Relaxed surfaces of Sn2ZrSe4 (Pbam)

Miller indices refer to the conventional cell with roughly a = 8.0 Å, b = 12.8 Å, c = 3.9 Å. A slab's termination, or an adsorbate's site, needn't be the most stable one. Unless it was free, the lattice is the bulk crystal's, which may come from another functional.

A (010) slab (8 Se, 4 Sn and 2 Zr atoms), relaxed in r2SCAN+rVV10:
14
Lattice="3.8961 0 0 0 7.9532 0 0 0 26.5595" pbc="T T F"
Se 1.948 3.161 7.432
Sn 0 1.381 8.056
Se 0 5.757 9.415
Zr 1.948 3.976 10.004
Se 0 2.169 10.648
Sn 0 6.605 12.029
Se 1.948 4.787 12.597
Se 1.948 0.81 13.963
Sn 0 2.628 14.531
Se 0 6.146 15.911
Zr 1.948 7.952 16.555
Se 0 1.781 17.145
Sn 0 5.358 18.503
Se 1.948 7.138 19.127

A (110) slab (16 Se, 8 Sn and 4 Zr atoms), relaxed in r2SCAN+rVV10:
28
Lattice="3.8961 0 0 0 15.1332 0 0 0 28.3876" pbc="T T F"
Sn 0 11.585 7.427
Se 1.948 13.198 8.394
Se 0 3.579 9.058
Se 0 10.07 9.649
Sn 0 0.963 9.851
Se 1.948 6.695 10.059
Zr 1.948 11.674 10.666
Zr 1.948 4.154 10.846
Se 1.948 1.512 11.649
Se 0 13.25 11.686
Sn 0 7.213 11.883
Se 0 4.602 12.7
Se 1.948 10.122 12.872
Sn 0 11.662 13.978
Sn 0 0.877 14.41
Se 1.948 2.418 15.516
Se 0 7.937 15.687
Sn 0 5.326 16.504
Se 1.948 11.027 16.739
Se 0 14.422 16.701
Zr 1.948 8.386 17.541
Zr 1.948 0.865 17.721
Se 1.948 5.845 18.328
Sn 0 11.577 18.536
Se 0 2.47 18.739
Se 0 8.961 19.329
Se 1.948 14.475 19.994
Sn 0 0.954 20.96

A (100) slab (16 Se, 8 Sn and 4 Zr atoms), relaxed in r2SCAN+rVV10:
28
Lattice="3.8961 0 0 0 12.8748 0 0 0 32.2926" pbc="T T F"
Sn 0 10.923 7.562
Se 0 0.622 8.305
Se 1.948 10.314 9.34
Zr 1.948 0.084 10.132
Se 1.948 2.672 10.78
Sn 0 8.128 11.465
Se 0 12.392 11.925
Se 0 5.616 12.549
Sn 0 2.211 12.61
Se 1.948 8.885 13.194
Zr 1.948 6.366 14.286
Se 1.948 3.847 15.202
Sn 0 10.96 15.313
Se 0 7.104 16.026
Se 0 0.667 16.267
Sn 0 4.522 16.979
Se 1.948 10.284 17.091
Zr 1.948 12.803 18.007
Se 1.948 2.447 19.099
Sn 0 8.649 19.683
Se 0 12.054 19.743
Se 0 5.955 20.367
Sn 0 1.69 20.828
Se 1.948 9.109 21.513
Zr 1.948 6.522 22.161
Se 1.948 3.876 22.952
Se 0 7.059 23.988
Sn 0 4.486 24.73

A (210) slab (24 Se, 12 Sn and 6 Zr atoms), relaxed in r2SCAN+rVV10 with the first 22 atoms held:
42
Lattice="3.8961 0 0 0 26.9498 0 0 0 29.6227" pbc="T T F"
Se 0 23.119 12.148
Se 1.948 19.784 12.231
Zr 1.948 2.347 12.54
Se 1.948 26.592 12.46
Se 1.948 5.052 12.619
Se 1.948 11.86 12.849
Se 0 8.525 12.932
Sn 0 20.892 13.78
Se 0 2.25 14.432
Zr 1.948 9.671 14.44
Sn 0 14.333 14.355
Se 0 17.092 14.447
Sn 0 5.01 14.524
Sn 0 25.4 15.099
Se 0 10.818 15.947
Se 1.948 7.482 16.03
Se 1.948 14.291 16.26
Zr 1.948 16.996 16.339
Se 1.948 19.7 16.419
Se 1.948 26.509 16.648
Se 0 23.173 16.731
Sn 0 8.591 17.58
Sn 0 22.87 7.539
Se 1.948 24.098 8.958
Se 0 20.757 9.183
Sn 0 26.671 10.577
Se 0 2.439 10.657
Zr 1.948 21.934 10.675
Sn 0 10.691 11.366
Se 0 16.895 18.234
Zr 1.948 24.335 18.213
Sn 0 2.127 18.267
Sn 0 19.6 18.299
Se 0 4.89 18.367
Se 0 25.576 19.664
Se 1.948 22.242 19.975
Se 1.948 2.053 20.162
Zr 1.948 4.714 20.246
Se 1.948 7.477 20.407
Sn 0 23.511 21.367
Se 0 4.609 22.145
Sn 0 7.286 22.276

A (120) slab (24 Se, 12 Sn and 6 Zr atoms), relaxed in r2SCAN+rVV10 with the first 24 atoms held:
42
Lattice="3.8961 0 0 0 20.4639 0 0 0 32.3437" pbc="T T F"
Sn 0 4.371 12.504
Sn 0 9.047 13.047
Se 1.948 6.155 13.173
Zr 1.948 12.364 13.211
Se 1.948 18.573 13.25
Sn 0 15.68 13.376
Sn 0 20.357 13.919
Se 1.948 10.073 14.652
Se 0 13.337 14.836
Se 0 3.431 15.1
Zr 1.948 5.223 15.713
Se 0 7.015 16.327
Se 0 17.572 16.59
Se 1.948 0.373 16.774
Sn 0 10.553 17.507
Sn 0 15.229 18.051
Se 1.948 12.337 18.176
Zr 1.948 18.546 18.215
Se 1.948 4.291 18.254
Sn 0 1.398 18.38
Sn 0 6.075 18.923
Se 1.948 16.255 19.656
Se 0 19.519 19.84
Se 0 9.613 20.103
Sn 0 18.676 7.621
Se 1.948 0.003 8.172
Se 0 17.741 10.146
Zr 1.948 19.545 10.726
Se 0 0.868 11.347
Se 0 11.357 11.606
Se 1.948 14.644 11.784
Zr 1.948 11.404 20.687
Se 0 13.222 21.243
Se 0 3.218 21.625
Se 1.948 6.458 21.769
Sn 0 0.941 23.09
Zr 1.948 4.167 23.289
Sn 0 7.478 23.345
Se 1.948 10.576 23.307
Sn 0 12.395 23.791
Se 1.948 1.91 24.722
Se 0 5.199 24.853

A (130) slab (24 Se, 12 Sn and 6 Zr atoms), relaxed in r2SCAN+rVV10 with the first 18 atoms held:
42
Lattice="3.8961 0 0 0 27.1116 0 0 0 28.5479" pbc="T T F"
Se 0 15.255 11.915
Se 1.948 12.013 12.336
Se 1.948 22.983 12.435
Se 0 19.741 12.857
Se 1.948 27.107 13.166
Sn 0 1.872 13.494
Sn 0 24.288 13.824
Se 0 5.567 14.002
Zr 1.948 7.442 14.274
Zr 1.948 20.998 14.274
Se 0 9.316 14.546
Sn 0 17.708 14.724
Sn 0 13.011 15.054
Se 1.948 14.888 15.382
Se 0 22.254 15.691
Se 1.948 19.012 16.113
Se 1.948 2.871 16.212
Se 0 26.74 16.633
Sn 0 26.214 7.609
Se 1.948 0.962 7.833
Se 1.948 16.018 8.65
Se 0 12.779 9.057
Sn 0 17.256 10.088
Se 0 25.737 10.26
Zr 1.948 0.498 10.509
Zr 1.948 14.041 10.455
Se 0 2.373 10.797
Sn 0 10.795 10.904
Sn 0 5.989 11.336
Se 1.948 7.871 11.6
Se 1.948 7.013 16.947
Sn 0 8.895 17.212
Sn 0 4.089 17.644
Se 0 12.511 17.751
Zr 1.948 14.385 18.039
Zr 1.948 0.843 18.093
Se 0 16.258 18.288
Sn 0 24.739 18.46
Se 0 2.104 19.491
Se 1.948 25.978 19.898
Se 1.948 13.922 20.715
Sn 0 15.781 20.939
